Relaxed structures: R-3m Bi2Se3(0001) on P-3m1 Ge2As2Te5(0001)

1 cell of Bi2Se3(0001) on 1 of Ge2As2Te5(0001), with [11-20] along [11-20]; the film is strained by −0.9% and −0.9% in the plane and +1.0% along its normal. The learned potential PET-MAD placed the film on the substrate, for up to three pairs of terminations. DFT then relaxed up to 6 Å on each side of the interface, with the rest of the substrate held and the rest of the film rigid, and the same atoms of each slab alone.

The strained slab of R-3m Bi2Se3(0001) alone (6 Bi and 9 Se atoms), relaxed in r2SCAN+rVV10:
15
Lattice="4.111 0 0 -2.0555 3.5602 0 0 0 40.32" pbc="T T F"
Se 2.037 1.182 6.835
Bi 2.036 3.556 8.393
Se -0.016 2.368 10.346
Bi 2.038 1.181 12.279
Se 2.038 3.554 13.857
Se -0.018 2.368 16.629
Bi 2.038 1.181 18.207
Se 2.037 3.554 20.161
Bi -0.018 2.368 22.115
Se 2.038 1.181 23.693
Se 2.037 3.555 26.465
Bi -0.018 2.368 28.043
Se 2.042 1.184 29.977
Bi 4.099 0 31.926
Se -0.01 2.374 33.485
